Pd6BiTe2 (I4mm)

This crystal was modelled from Pd6SbTe2 (I4mm; itself a constructed crystal) by replacing Sb by Bi.

How was it computed?
r2SCAN: meta-GGA DFT (our DFT code), gave the structure
HSE06: hybrid DFT (our DFT code), relaxed for itself
PBEsol: plane-wave DFT (our DFT code), relaxed for itself
PET-MAD-S 1.6: machine-learned potential, relaxed for itself

Computing times, on virtual CPUs of a shared AMD EPYC server
Method | k-points | One run
r2SCAN (our DFT code) | 8×8×8 | 2.2 min on 1 CPU
r2SCAN (VASP) | 8×8×8 | not given
PBEsol (our DFT code) | 8×8×8 | 90 s on 1 CPU
TM (VASP) | 8×8×8 | not given
r2SCAN+rVV10+SOC (our DFT code) | 8×8×8 | 2.6 min on 2 CPUs
HSE06 (our DFT code) | 8×8×8 | 67 s on 16 CPUs
HSE12 (our DFT code) | 8×8×8 | 85 s on 16 CPUs
PET-MAD-S 1.6 | n/a | under 1 s on 1 CPU
One run is the wall time to compute the 9-atom cell from scratch, at fixed geometry with those k-points, plus any analysis of its bands, orbitals and charges, which differs between methods.

HSE06 tends to make a metal's bands too wide and its moments too large, so a GGA is often nearer to measurement. The density of states is a broadened average over interpolated bands, and can be 20% or more from the value at the Fermi level itself.

Where are the atoms?
Tetragonal, I4mm (No. 107), with a = 4.158 Å, c = 20.507 Å
Pd 2a (0, 0, 0.0008), 2a (0, 0, 0.6981), 4b (0, 1/2, 0.4030), 4b (0, 1/2, 0.0995)
Bi 2a (0, 0, 0.5024)
Te 2a (0, 0, 0.8251), 2a (0, 0, 0.1841)

What is known of its stability?
At 0 K, PBEsol finds no imaginary vibration at the zone centre.

What does the calculation predict?
Property | r2SCAN | HSE06 | PBEsol | PET-MAD-S 1.6
Formation energy (eV/atom) | −0.309 | −0.484 | −0.307 | −0.312
Volume per atom (Å³) | 19.69 | 19.57 | 19.06 | 19.70
Bulk modulus (GPa) | n/a | n/a | n/a | 93
Density of states at E_F (states/eV per atom) | 0.52 | 0.34 | 0.64 | n/a
Highest phonon at Γ (cm⁻¹) | n/a | n/a | 213 | 196

It has no band gap in r2SCAN. It has none in HSE06 or HSE12 either.